Relaxed structures: amorphous SiO2/HfO2 with an oxide layer of 75% Tm and 25% Pa

Each slab has the added oxide between SiO2 below and HfO2 above. Learned potentials melted, quenched and relaxed it. DFT then relaxed only its middle, for up to 12 steps.

A slab (Hf24O110Pa2Si24Tm6), relaxed in r2SCAN:
166
Lattice="10.5 0 0 0 10.5 0 0 0 29" pbc="T T F"
O 1.498 8.148 5.018
O 4.139 8.991 5.147
O 9.318 9.075 5.12
O 3.448 6.298 5.438
O 6.758 9.815 5.387
Si 2.994 7.885 5.621
Si 0.307 8.926 5.809
O 0.81 10.486 5.912
Si 8.231 9.89 6.046
Si 5.265 9.789 6.074
O 5.073 0.924 6.248
O 8.931 0.849 6.437
O 4.364 3.748 6.478
O 0.397 2.699 6.69
Si 3.603 5.219 6.698
Si 0.012 1.104 6.8
Si 4.455 2.186 7.085
O 2.082 4.79 7.129
O 2.825 8.132 7.228
O 10.45 8.149 7.227
O 2.952 1.601 7.283
O 5.263 8.869 7.451
O 8.076 9.159 7.479
Si 1.056 3.74 7.799
O 4.382 6.175 7.806
O 8.307 6.559 7.898
Si 4.171 7.804 8.087
Si 9.045 8.014 8.057
O 0.596 0.721 8.299
O 5.297 2.321 8.484
Si 2.056 1.378 8.617
O 6.665 4.502 8.599
O 10.365 4.466 8.605
O 1.816 2.927 9.01
Si 7.496 5.807 9.091
Si 5.842 3.442 9.515
O 9.559 8.365 9.573
O 6.49 6.924 9.686
O 4.126 7.982 9.688
O 2.763 0.534 9.805
Si 9.935 4.574 10.181
O 4.639 4.197 10.344
O 8.457 5.286 10.253
Si 5.391 7.59 10.644
O 6.721 2.757 10.679
O 0.424 5.702 10.693
O 9.885 3.188 10.968
Si 10.292 8.741 10.959
O 0.587 10.245 11.065
Si 2.094 0.423 11.277
Si 4.128 5.002 11.635
O 2.53 5.118 11.639
O 0.886 7.793 11.611
O 5.893 8.686 11.641
O 4.908 6.417 11.763
O 1.738 1.863 11.898
O 5.29 1.003 11.985
Si 6.659 1.884 12.044
O 9.052 8.989 11.969
Si 1.164 6.191 12.085
Tm 9.988 1.55 12.191
O 7.987 1.09 12.276
O 3.052 10.25 12.397
Si 4.301 0.484 13.148
O 4.263 4.176 13.07
O 0.377 5.064 13.087
Tm 1.986 3.528 13.218
O 6.435 2.801 13.427
O 2.1 6.82 13.379
Tm 5.686 7.923 13.58
Si 9.014 9.179 13.56
O 3.943 1.9 14.01
O 9.985 10.412 14.001
O 0.197 2.484 14.124
Si 5.04 3.174 14.149
O 7.473 9.325 14.071
O 4.902 9.92 14.191
O 9.557 7.797 14.256
O 4.53 6.487 14.738
O 7.151 6.735 14.732
Tm 10.262 4.508 15.063
Hf 2.637 6.456 15.146
O 1.893 4.622 15.271
Si 8.568 7.203 15.4
O 5.227 3.814 15.613
Pa 10.29 1.113 15.886
Pa 6.494 10.113 15.958
O 9.119 5.897 16.117
O 8.36 0.612 16.226
O 9.255 3.01 16.297
Tm 5.87 5.904 16.277
O 1.787 7.797 16.316
O 5.464 8.322 16.398
O 8.342 8.4 16.499
O 5.421 1.154 16.623
O 1.449 1.98 16.714
O 4.144 6.352 17.734
Tm 5.282 2.889 17.86
O 6.856 4.465 17.902
O 0.189 9.932 17.884
Hf 1.509 8.309 18.124
Hf 8.637 3.394 18.173
O 3.316 3.815 18.229
O 10.495 4.525 18.15
O 6.85 6.992 18.181
O 3.374 9.292 18.248
O 6.727 9.597 18.271
Hf 1.469 3.084 18.421
O 10.239 7.351 18.365
Hf 5.064 8.102 18.441
Hf 8.456 8.233 18.532
O 7.308 1.978 18.729
O 10.025 2.001 18.765
O 4.866 1.394 19.415
O 1.882 6.724 19.436
O 1.861 1.464 19.584
Hf 3.517 5.415 19.558
Hf 3.369 0.138 19.75
Hf 0.041 0.324 19.668
Hf 6.652 0.439 19.733
Hf 6.819 5.604 19.729
Hf 10.454 5.805 19.704
O 5.082 6.779 20.027
O 8.54 6.833 20.039
O 8.676 9.803 20.009
O 5.221 4.222 20.117
O 8.62 4.298 20.079
O 1.602 4.3 20.184
O 1.563 9.463 20.165
O 5.114 9.467 20.211
O 3.374 0.17 21.81
O 6.894 0.172 21.815
O 10.389 0.177 21.815
O 3.39 5.423 21.813
O 6.872 5.426 21.815
O 10.39 5.427 21.81
O 3.383 2.894 21.997
O 6.879 2.899 22.003
O 10.384 2.904 22.013
O 3.387 8.146 22.004
O 6.89 8.15 22.012
O 10.389 8.15 22.002
Hf 1.637 4.017 22.294
Hf 5.129 4.019 22.298
Hf 8.631 4.015 22.295
Hf 1.638 9.267 22.296
Hf 5.137 9.261 22.294
Hf 8.641 9.268 22.302
Hf 3.381 1.43 23.391
Hf 6.882 1.433 23.393
Hf 10.385 1.431 23.399
Hf 3.386 6.679 23.397
Hf 6.885 6.679 23.399
Hf 10.389 6.683 23.393
O 1.633 0.139 23.771
O 5.131 0.139 23.758
O 8.639 0.141 23.773
O 1.638 2.581 23.822
O 5.129 2.579 23.822
O 8.627 2.58 23.821
O 1.638 5.39 23.765
O 5.131 5.387 23.776
O 8.634 5.389 23.762
O 1.636 7.831 23.823
O 5.136 7.829 23.824
O 8.641 7.829 23.825

A slab (Hf24O110Pa2Si24Tm6), relaxed in r2SCAN:
166
Lattice="10.5 0 0 0 10.5 0 0 0 29" pbc="T T F"
O 9.98 6.447 5.061
O 8.835 9.25 5.082
O 1.002 4.284 5.408
O 8.344 1.584 5.489
Si 9.176 7.733 5.7
O 3.7 4.014 5.825
O 8.813 4.104 5.803
O 4.013 0.08 5.863
O 2.123 1.965 5.928
Si 10.143 5.045 5.902
O 7.734 7.048 5.892
O 5.351 8.254 5.856
Si 8.335 0.041 6.011
O 6.27 3.27 6.073
Si 2.203 3.553 6.233
Si 7.845 2.907 6.324
O 1.362 9.98 6.287
O 5.545 5.747 6.443
O 6.756 10.362 6.35
Si 2.582 0.539 6.516
Si 5.262 9.753 6.479
Si 5.084 4.227 6.641
Si 6.294 7.138 6.573
O 10.095 8.07 6.997
O 9.394 0.018 7.266
Si 0.196 9.522 7.352
O 10.331 5.324 7.504
O 1.98 3.914 7.821
O 7.871 2.614 7.939
O 2.798 0.661 8.115
O 6.611 7.559 8.12
O 4.989 9.603 8.066
O 4.756 4.007 8.211
Si 0.583 4.335 8.551
O 10.26 2.956 8.724
O 0.914 9.46 8.801
Si 6.019 8.779 9.009
Si 8.743 2.769 9.273
Si 2.111 10.397 9.385
O 6.058 1.888 9.476
O 7.089 9.87 9.496
Si 4.992 3.098 9.569
O 0.807 5.209 9.881
O 3.663 2.273 9.964
O 8.38 4.14 10.072
O 5.176 8.123 10.22
Si 6.967 0.797 10.296
O 8.467 1.507 10.254
O 2.827 9.234 10.289
O 3.023 6.476 10.45
O 1.645 0.966 10.596
O 5.288 4.096 10.795
Si 3.687 7.92 10.817
O 9.617 8.986 10.911
Si 1.918 5.378 11.054
Si 2.659 2.222 11.205
O 2.208 3.785 11.38
Si 8.553 4.828 11.518
O 9.117 6.347 11.46
O 6.354 0.504 11.732
Si 8.83 7.956 11.838
O 7.285 8.121 12.137
Tm 0.693 9.53 12.189
Si 5.596 4.554 12.327
O 7.178 4.902 12.334
O 1.479 6.074 12.436
O 3.851 8.252 12.381
O 9.624 4.094 12.506
O 3.125 1.72 12.653
O 4.673 5.731 12.802
Tm 5.78 9.294 12.757
O 9.745 8.05 13.205
O 5.514 3.216 13.344
O 0.161 0.436 13.682
Tm 10.167 6.053 13.71
Tm 9.934 2.46 13.879
Tm 3.141 6.756 13.9
O 1.677 8.7 13.915
O 7.803 1.763 14.37
Hf 3.442 2.407 14.56
Si 6.49 2.734 14.61
O 1.385 2.779 14.708
O 3.284 4.482 14.736
O 6.218 9.875 14.78
O 1.268 6.209 15.135
O 7.082 4.127 15.221
Hf 1.086 9.903 15.253
O 2.912 0.39 15.374
O 5.344 1.91 15.432
O 9.772 4.047 15.358
O 4.061 8.13 15.392
O 8.748 6.306 15.546
O 9.459 9.538 15.842
Hf 7.841 0.115 15.89
Si 8.403 4.762 15.939
Pa 1.729 4.498 16.174
Pa 4.662 9.762 16.357
O 3.004 2.834 16.664
O 1.213 8.612 16.834
O 8.333 1.603 17.048
Tm 9.538 7.7 17.108
O 6.758 9.651 17.338
O 8.311 4.438 17.52
O 3.329 5.74 17.607
O 0.567 6.224 17.892
O 0.603 0.938 17.984
O 3.896 0.611 18.088
O 0.686 3.534 18.076
O 7.686 7.061 18.068
Hf 2.299 7.488 18.093
O 4.112 8.506 18.158
Hf 2.361 2.015 18.352
Hf 9.438 2.492 18.373
O 9.235 9.115 18.974
O 5.86 4.381 19.216
Hf 7.581 5.399 19.264
Hf 7.179 8.628 19.319
O 2.808 3.642 19.417
Hf 4.059 5.101 19.408
O 1.934 8.972 19.445
Hf 0.384 5.147 19.617
Hf 0.293 10.213 19.595
O 9.189 4.019 19.73
Hf 3.835 9.884 19.724
O 9.447 1.262 19.945
O 2.301 6.353 19.938
O 5.8 9.925 19.934
O 9.4 6.469 19.989
O 6.05 6.904 19.965
O 2.3 0.898 20.054
O 0.569 2.959 21.555
O 4.067 2.958 21.558
O 7.572 2.962 21.561
O 0.573 8.208 21.568
O 4.082 8.212 21.566
O 7.578 8.213 21.571
O 0.574 0.434 21.75
O 4.073 0.436 21.756
O 7.574 0.439 21.762
O 0.574 5.688 21.754
O 4.073 5.688 21.753
O 7.573 5.689 21.761
Hf 2.322 1.553 22.04
Hf 5.822 1.554 22.047
Hf 9.325 1.554 22.043
Hf 2.324 6.804 22.048
Hf 5.825 6.805 22.052
Hf 9.325 6.807 22.053
Hf 0.571 4.217 23.138
Hf 4.07 4.218 23.14
Hf 7.572 4.219 23.145
Hf 0.576 9.472 23.145
Hf 4.075 9.47 23.147
Hf 7.575 9.471 23.152
O 2.32 2.928 23.509
O 5.821 2.928 23.514
O 9.322 2.93 23.512
O 2.327 8.179 23.517
O 5.825 8.181 23.522
O 9.325 8.18 23.525
O 2.322 0.121 23.571
O 5.822 0.121 23.576
O 9.328 0.122 23.573
O 2.322 5.368 23.569
O 5.819 5.368 23.576
O 9.324 5.369 23.573

A slab (Hf24O110Pa2Si24Tm6), relaxed in r2SCAN:
166
Lattice="10.5 0 0 0 10.5 0 0 0 29" pbc="T T F"
O 6.786 10.088 5.17
O 1.712 0.873 5.299
O 9.535 0.22 5.376
O 4.285 0.281 5.364
O 4.627 8.132 5.43
O 7.779 2.079 5.73
O 3.583 2.873 5.722
O 4.343 5.45 5.677
O 2.183 6.984 5.745
Si 5.308 9.598 5.781
Si 8.001 0.454 5.908
Si 3.167 1.306 5.931
Si 0.483 0.132 6.11
Si 3.774 6.914 6.141
O 9.868 6.897 6.055
O 8.024 4.979 6.321
O 0.832 9.074 6.384
Si 4.42 4.039 6.505
Si 0.841 7.464 6.533
Si 7.532 3.424 6.654
O 5.934 3.531 6.712
Si 8.569 6.41 6.944
O 7.524 7.674 7.186
O 5.565 9.463 7.378
O 7.997 10.326 7.438
O 3.092 1.121 7.536
O 0.487 0.898 7.557
O 3.866 6.94 7.786
Si 7.041 9.083 7.94
O 8.294 2.97 8.005
O 3.903 4.361 8.019
O 1.005 6.893 8.057
Si 1.804 0.98 8.502
O 9.058 6.115 8.454
Si 3.947 5.738 8.892
Si 0.055 6.019 9.038
O 0.525 4.5 9.112
O 1.91 2.411 9.326
O 6.905 9.212 9.526
O 2.018 10.273 9.534
Si 7.863 2.673 9.589
O 5.365 6.023 9.633
O 6.916 1.368 9.9
O 4.591 0.164 10.002
Si 1.762 3.885 9.98
O 7.059 4.04 10.034
O 2.813 5.27 9.961
Si 6.166 10.455 10.372
O 9.156 2.559 10.583
Si 6.527 5.438 10.589
O 10.413 6.555 10.582
O 7.671 6.667 10.716
Si 3.163 10.337 10.719
O 3.212 8.799 11.329
Si 9.123 6.987 11.424
O 1.599 3.8 11.556
O 9.148 8.563 11.702
O 2.726 0.867 11.847
O 6.186 9.827 11.845
O 6.004 5.473 12.108
O 8.721 0.581 12.181
Si 9.113 2.154 12.183
Tm 6.459 7.872 12.534
O 8.068 3.126 12.931
O 8.915 6.224 12.863
Si 3.085 8.31 12.856
Si 9.151 9.714 12.892
O 10.466 2.284 13.094
Tm 1.986 5.066 13.114
O 1.876 7.259 13.168
O 4.477 7.605 13.339
O 0.081 9.854 13.63
Tm 1.803 1.04 13.677
Tm 6.819 4.5 13.833
O 7.918 9.115 13.811
O 2.828 9.526 13.908
O 3.658 4.814 14.394
O 0.319 5.222 14.368
Si 9.442 6.07 14.437
O 6.635 6.758 14.531
O 3.733 1.475 14.831
O 1.594 3.053 14.946
Hf 10.013 3.229 14.97
Tm 1.095 8.504 15.04
O 8.555 4.85 15.084
O 9.617 7.507 15.105
O 8.819 1.614 15.189
Pa 4.575 6.498 15.486
O 5.688 4.037 15.619
O 6.506 0.144 15.733
Hf 7.45 8.591 15.703
Hf 3.522 3.14 15.788
Tm 4.096 10.038 15.767
O 2.996 7.697 15.856
O 1.702 10.341 16.062
Si 7.832 0.93 16.246
O 5.503 8.344 16.162
O 8.613 10.048 16.846
O 10.122 3.336 17.002
O 8.008 7.18 17.048
O 3.15 5.024 17.193
O 4.777 2.387 17.333
O 7.599 2.116 17.381
O 5.633 5.827 17.512
O 2.305 2.357 17.588
Hf 6.249 3.696 17.56
O 0.566 6.107 17.822
O 3.686 9.907 17.888
Hf 1.599 0.259 18.008
Hf 1.202 4.162 17.956
O 10.264 0.988 18.484
O 0.449 9.033 18.548
O 6.899 9.102 18.703
Pa 7.127 6.771 18.75
Hf 8.932 9.835 18.919
Hf 9.132 2.657 18.959
O 7.756 4.349 18.961
Hf 3.903 5.783 19.031
Hf 3.877 2.359 19.189
O 5.108 4.104 19.253
Hf 0.481 7.192 19.331
Hf 4.998 9.612 19.354
O 0.058 3.891 19.494
O 5.21 7.398 19.494
O 5.28 0.984 19.602
O 2.458 7.357 19.62
O 8.886 7.776 19.596
O 2.519 0.877 19.733
O 8.094 0.919 19.736
O 2.617 4.281 19.654
O 9.199 2.547 21.311
O 3.948 2.551 21.315
O 9.198 6.046 21.312
O 3.949 6.05 21.314
O 3.948 9.548 21.314
O 9.197 9.546 21.312
O 1.42 2.547 21.51
O 6.67 2.547 21.509
O 1.42 6.049 21.509
O 6.669 6.047 21.507
O 1.42 9.549 21.509
O 6.669 9.547 21.507
Hf 2.532 0.798 21.798
Hf 7.782 0.797 21.794
Hf 2.533 4.3 21.798
Hf 7.783 4.297 21.794
Hf 2.534 7.799 21.797
Hf 7.782 7.798 21.794
Hf 5.197 2.547 22.899
Hf 10.445 2.547 22.898
Hf 5.196 6.046 22.898
Hf 10.445 6.046 22.897
Hf 5.197 9.546 22.899
Hf 10.446 9.546 22.898
O 1.091 0.796 23.322
O 3.899 0.8 23.272
O 6.341 0.797 23.32
O 9.148 0.8 23.269
O 1.089 4.297 23.32
O 3.899 4.304 23.273
O 6.341 4.296 23.32
O 9.149 4.299 23.27
O 1.091 7.798 23.322
O 3.899 7.8 23.273
O 6.342 7.796 23.317
O 9.148 7.798 23.269

A slab (Hf24O110Pa2Si24Tm6), relaxed in r2SCAN:
166
Lattice="10.5 0 0 0 10.5 0 0 0 29" pbc="T T F"
O 10.209 9.089 5.427
O 7.659 10.104 5.418
O 9.969 1.146 5.515
O 5.818 1.536 5.532
O 5.078 9.391 5.492
O 4.571 6.675 5.608
O 2.568 8.235 5.627
O 1.618 2.688 5.778
Si 9.177 10.267 5.948
Si 6.171 0 5.993
O 4.926 4.071 5.979
O 2.42 5.132 6.019
Si 4.148 8.184 6.082
Si 1.2 8.951 6.141
O 7.561 3.459 6.167
O 1.77 10.483 6.153
Si 0.911 1.338 6.284
Si 6.017 2.934 6.371
Si 4.015 5.354 6.396
Si 1.333 4.062 6.612
O 10.188 4.301 6.619
Si 8.727 3.839 7.256
O 0.701 8.116 7.445
O 6.209 0.022 7.623
O 9.097 10.41 7.588
O 4.386 8.223 7.704
O 0.667 1.459 7.883
O 5.759 2.565 7.942
O 4.184 5.686 8.005
O 1.819 3.884 8.134
O 8.077 5.046 8.117
O 8.884 2.545 8.229
Si 9.695 1.157 8.473
Si 5.887 1.155 8.733
Si 4.749 7.035 8.765
O 6.361 6.863 8.975
Si 0.97 7.788 8.98
O 1.674 6.326 9.13
O 4.425 0.291 9.261
Si 7.216 5.558 9.397
O 2.102 9.025 9.365
Si 1.918 4.723 9.534
Si 3.59 9.473 9.906
O 6.777 1.2 10.028
O 6.125 4.488 9.961
O 10.276 8.006 10.036
O 9.628 0.909 10.075
O 4.29 7.908 10.071
O 3.429 4.418 10.194
O 0.847 4.234 10.58
O 8.171 5.972 10.656
Si 4.845 4.278 10.952
Si 6.489 1.72 11.536
O 3.68 9.83 11.5
Si 9.287 1.302 11.622
O 5.193 2.762 11.589
Si 0.104 7.868 11.633
O 6.523 7.744 11.784
O 7.978 2.295 11.86
O 0.901 6.581 12.035
Si 7.801 6.819 11.986
O 4.864 5.27 12.208
O 0.075 2.061 12.268
O 0.891 9.089 12.312
O 9.078 7.843 12.362
O 5.891 0.596 12.525
Hf 5.154 8.965 12.537
O 8.91 10.498 12.482
Tm 0.87 4.619 12.636
O 2.348 2.953 13.086
O 7.772 5.861 13.291
O 3.823 7.634 13.313
Si 1.223 1.849 13.423
O 2.188 0.56 13.472
Tm 4.233 1.685 13.656
Hf 8.697 9.309 14.011
Pa 2.094 8.984 14.092
O 6.71 8.99 14.118
O 2.273 5.352 14.158
Pa 4.355 5.547 14.283
O 4.212 9.914 14.312
O 4.725 3.591 14.502
O 10.229 5.465 14.461
Si 8.636 5.828 14.713
O 0.45 2.001 14.819
O 0.044 9.43 14.786
O 8.588 7.394 15.303
O 8.526 0.506 15.416
O 8.049 4.611 15.541
O 5.834 0.912 15.648
Hf 5.531 9.291 15.715
O 4.899 7.394 15.797
O 1.98 7.587 15.776
Hf 1.214 5.595 15.983
Hf 0.114 0.544 16.175
O 2.036 10.459 16.229
Si 7.266 0.843 16.412
O 3.447 5.396 16.36
O 7.118 9.796 17.132
O 1.248 4.016 17.181
O 10.01 5.97 17.294
Hf 3.442 7.473 17.343
O 7.382 2.113 17.431
Tm 8.605 4.087 17.488
Tm 8.687 7.642 17.574
O 4.575 9.213 17.578
O 9.986 9.507 17.584
O 10.233 1.762 17.704
O 7.401 5.884 17.715
Tm 3.147 0.324 18.07
O 2.817 2.408 18.122
Hf 3.255 4.381 18.089
O 1.969 6.243 18.083
O 5.128 3.912 18.648
O 4.43 6.431 18.727
O 2.277 8.748 18.692
Hf 0.946 2.584 19.002
O 4.921 0.874 19.14
Hf 0.44 5.735 19.218
Hf 6.226 5.759 19.23
Hf 0.523 9.337 19.235
Tm 6.165 9.579 19.179
Hf 6.284 2.296 19.255
O 9.976 4.028 19.266
O 10.101 7.569 19.461
O 1.585 0.648 19.633
O 7.172 7.662 19.617
O 7.378 4.072 19.729
O 7.457 0.673 19.787
O 2.065 4.31 19.776
O 0.873 2.414 21.365
O 6.123 2.417 21.369
O 0.878 5.917 21.367
O 6.126 5.915 21.368
O 0.875 9.419 21.367
O 6.126 9.418 21.369
O 3.401 2.416 21.567
O 8.652 2.415 21.564
O 3.405 5.914 21.565
O 8.654 5.916 21.562
O 3.404 9.416 21.565
O 8.653 9.416 21.571
Hf 2.29 0.665 21.85
Hf 7.541 0.665 21.854
Hf 2.291 4.166 21.852
Hf 7.54 4.165 21.851
Hf 2.292 7.665 21.851
Hf 7.542 7.665 21.853
Hf 4.876 2.415 22.956
Hf 10.127 2.414 22.952
Hf 4.878 5.914 22.955
Hf 10.127 5.914 22.953
Hf 4.878 9.416 22.954
Hf 10.13 9.414 22.956
O 0.926 0.666 23.324
O 6.174 0.667 23.327
O 0.923 4.165 23.322
O 6.173 4.164 23.325
O 0.925 7.667 23.323
O 6.175 7.664 23.325
O 3.732 0.666 23.378
O 8.984 0.667 23.38
O 3.731 4.166 23.38
O 8.982 4.165 23.375
O 3.734 7.666 23.377
O 8.983 7.663 23.379

A slab (Hf24O110Pa2Si24Tm6), relaxed in r2SCAN:
166
Lattice="10.5 0 0 0 10.5 0 0 0 30" pbc="T T F"
O 7.376 3.233 5.375
O 6.539 0.26 5.783
Si 7.037 1.801 6.16
O 9.09 5.178 6.275
O 6.461 5.6 6.329
Si 7.638 4.477 6.416
O 8.537 1.467 6.688
O 10.352 9.984 6.745
O 4.227 7.091 6.789
O 6.605 8.215 6.848
O 5.668 2.308 6.9
O 0.634 2.072 6.968
O 10.481 7.232 7.003
Si 6.073 9.755 7
O 4.453 9.65 7.137
Si 5.798 6.813 7.158
Si 9.944 0.983 7.275
O 2.06 8.692 7.27
O 3.15 3.108 7.365
O 0.946 4.693 7.377
Si 10.15 5.696 7.401
Si 0.469 8.68 7.52
Si 3.575 8.362 7.607
Si 1.544 3.213 7.706
O 7.687 3.846 7.914
Si 4.573 2.698 8.026
O 6.627 10.364 8.415
O 5.784 6.479 8.765
O 9.738 0.863 8.875
O 5.279 3.87 8.941
O 9.519 5.755 8.894
O 4.537 1.378 8.982
O 0.088 8.867 9.102
O 3.736 7.984 9.196
O 1.504 2.949 9.294
Si 6.876 3.673 9.299
Si 5.978 0.838 9.547
O 6.953 2.126 9.811
Si 4.806 7.018 9.926
Si 10.401 10.28 9.9
O 7.476 4.763 10.333
O 1.234 0.554 10.419
Si 8.824 5.744 10.356
O 8.439 7.323 10.646
Si 1.214 2.181 10.703
O 4.065 5.816 10.689
O 5.879 0.006 10.906
O 5.655 7.866 10.979
O 9.563 9.806 11.217
O 10.262 2.459 11.385
O 9.779 5.263 11.499
O 2.379 2.571 11.765
Si 8.844 8.4 11.765
Si 6.008 9.179 11.809
Si 3.556 5.547 12.196
O 2.021 5.311 12.399
O 7.481 8.979 12.444
O 4.39 4.123 12.674
Si 9.629 2.52 12.905
O 9.945 7.915 12.86
O 4.38 1.499 13.046
O 8.026 2.642 13.017
Si 3.397 2.807 12.986
O 4.953 9.392 13.009
O 2.375 10.237 12.978
O 4.004 6.807 13.118
Tm 0.173 5.768 13.261
Si 3.848 0.002 13.46
Tm 0.42 9.739 13.637
O 10.27 1.255 13.761
O 10.318 3.716 13.784
Tm 6.572 3.918 13.762
O 7.658 5.727 13.805
O 2.78 3.034 14.476
Pa 3.632 7.424 15.087
O 4.092 10.318 15.095
O 1.896 8.885 15.152
O 5.425 2.845 15.282
Si 8.154 5.831 15.322
O 1.837 6.335 15.278
Tm 0.796 2.613 15.359
O 4.547 5.569 15.408
O 9.788 5.767 15.427
O 9.802 9.424 15.566
O 7.572 4.418 15.969
O 7.67 7.107 16.165
Pa 5.519 0.905 16.255
Hf 3.81 3.931 16.285
O 6.934 9.887 16.33
O 0.977 0.922 16.629
O 1.832 4.104 16.695
Hf 0.97 9.42 16.782
Hf 0.717 5.877 16.903
Hf 8.464 8.746 16.896
O 9.962 2.84 17.122
O 3.919 2.059 17.187
O 3.649 7.621 17.193
O 6.921 1.976 17.439
O 0.072 7.726 17.426
Hf 8.281 3.655 17.673
O 4.305 5.07 18.159
O 9.345 5.343 18.237
O 9.569 10.108 18.169
Hf 0.075 1.43 18.484
O 2.043 6.123 18.572
Si 3.659 6.714 18.61
O 1.78 10.174 18.621
O 5.253 0.072 18.657
O 8.038 8.178 19.027
Tm 3.335 1.365 19.113
O 7.031 3.797 19.232
O 8.731 1.873 19.298
O 1.544 2.509 19.348
O 5.227 7.077 19.302
Hf 6.634 1.75 19.419
O 3.213 8.053 19.731
O 4.883 2.705 19.87
Hf 8.967 6.441 19.891
Hf 5.44 4.86 19.967
Tm 1.771 4.514 20.07
Hf 5.059 9.079 20.085
Hf 8.915 9.7 20.082
O 10.281 8.117 20.309
Hf 1.567 9.065 20.286
O 0.152 0.192 20.602
O 7.016 10.494 20.573
O 3.609 5.379 20.692
O 0.028 5.482 20.687
O 7.185 5.842 20.663
O 3.555 10.362 20.681
O 1.846 4.161 22.294
O 5.34 4.162 22.293
O 8.843 4.166 22.288
O 1.84 9.412 22.291
O 5.349 9.413 22.289
O 8.839 9.414 22.291
O 1.842 1.437 22.491
O 5.345 1.437 22.484
O 8.843 1.442 22.475
O 1.845 6.687 22.486
O 5.343 6.689 22.482
O 8.842 6.69 22.484
Hf 0.09 0.324 22.775
Hf 3.592 0.325 22.774
Hf 7.095 0.322 22.773
Hf 0.092 5.575 22.774
Hf 3.593 5.572 22.778
Hf 7.092 5.574 22.773
Hf 1.843 2.91 23.878
Hf 5.345 2.907 23.875
Hf 8.843 2.908 23.87
Hf 1.843 8.158 23.874
Hf 5.344 8.158 23.873
Hf 8.842 8.159 23.875
O 0.091 4.202 24.245
O 7.091 4.199 24.244
O 0.088 9.451 24.246
O 3.593 9.451 24.243
O 7.092 9.45 24.249
O 0.088 1.76 24.301
O 3.594 1.759 24.301
O 7.097 1.757 24.298
O 3.592 4.2 24.252
O 0.092 7.01 24.3
O 3.595 7.01 24.302
O 7.091 7.008 24.301
